Relaxed crystal structures

CaFeVO5 (C2/c), relaxed in r2SCAN:
{"group": "C2/c", "cell": {"a": 6.773, "b": 8.974, "c": 6.955, "beta": 112.2}, "sites": [["Ca", "4e", 0, 0.1787, 0.25], ["Fe", "4b", 0.5, 0, 0.5], ["V", "4e", 0, 0.1754, 0.75], ["O", "4e", 0.5, 0.0691, 0.75], ["O", "8f", 0.1796, 0.0591, 0.9213], ["O", "8f", 0.3872, 0.2147, 0.3844]]}

Ca2Fe2O5 (Pmc21), relaxed in r2SCAN:
{"group": "Pmc2_1", "cell": {"a": 7.427, "b": 5.644, "c": 5.409}, "sites": [["Ca", "4c", 0.219, 0.3004, 0.49], ["Fe", "2a", 0, 0.2339, 0.0149], ["Fe", "2b", 0.5, 0.1632, 0.9558], ["O", "2a", 0, 0.5351, 0.2492], ["O", "2a", 0, 0.0456, 0.318], ["O", "4c", 0.2822, 0.2934, 0.0444], ["O", "2b", 0.5, 0.1426, 0.6037]]}

Ca2MnFeO5 (Pmc21), relaxed in r2SCAN:
{"group": "Pmc2_1", "cell": {"a": 7.843, "b": 5.376, "c": 5.228}, "sites": [["Ca", "4c", 0.2226, 0.2797, 0.47], ["Mn", "2a", 0, 0.2458, -0.0128], ["Fe", "2b", 0.5, 0.1777, 0.9269], ["O", "2a", 0, 0.5309, 0.2094], ["O", "2a", 0, 0.0334, 0.2728], ["O", "4c", 0.2843, 0.2925, 0.0077], ["O", "2b", 0.5, 0.1511, 0.5635]]}

Ca2CoFeO5 (Pmc21), relaxed in r2SCAN:
{"group": "Pmc2_1", "cell": {"a": 7.587, "b": 5.577, "c": 5.283}, "sites": [["Ca", "4c", 0.2199, 0.295, 0.488], ["Co", "2a", 0, 0.2367, 0.0099], ["Fe", "2b", 0.5, 0.1681, 0.9474], ["O", "2a", 0, 0.5413, 0.2524], ["O", "2a", 0, 0.0531, 0.2986], ["O", "4c", 0.2837, 0.294, 0.032], ["O", "2b", 0.5, 0.1454, 0.5877]]}

CaFeSiO5 (C2/c), relaxed in r2SCAN:
{"group": "C2/c", "cell": {"a": 6.409, "b": 8.869, "c": 6.787, "beta": 114.01}, "sites": [["Ca", "4e", 0, 0.1746, 0.25], ["Fe", "4b", 0.5, 0, 0.5], ["Si", "4e", 0, 0.1757, 0.75], ["O", "4e", 0.5, 0.0627, 0.75], ["O", "8f", 0.19, 0.0572, 0.9137], ["O", "8f", 0.3987, 0.2222, 0.3885]]}

Ca2Fe3O3S2 (P4/mmm), relaxed in r2SCAN:
{"group": "P4/mmm", "cell": {"a": 3.961, "c": 8.756}, "sites": [["Ca", "2h", 0.5, 0.5, 0.321], ["Fe", "2f", 0, 0.5, 0], ["Fe", "1b", 0, 0, 0.5], ["O", "1c", 0.5, 0.5, 0], ["O", "2e", 0, 0.5, 0.5], ["S", "2g", 0, 0, 0.1931]]}

CaFeGeO5 (C2/c), relaxed in r2SCAN:
{"group": "C2/c", "cell": {"a": 6.503, "b": 9.077, "c": 6.892, "beta": 113.84}, "sites": [["Ca", "4e", 0, 0.1777, 0.25], ["Fe", "4b", 0.5, 0, 0.5], ["Ge", "4e", 0, 0.1762, 0.75], ["O", "4e", 0.5, 0.0613, 0.75], ["O", "8f", 0.1948, 0.049, 0.9229], ["O", "8f", 0.3965, 0.2174, 0.3995]]}
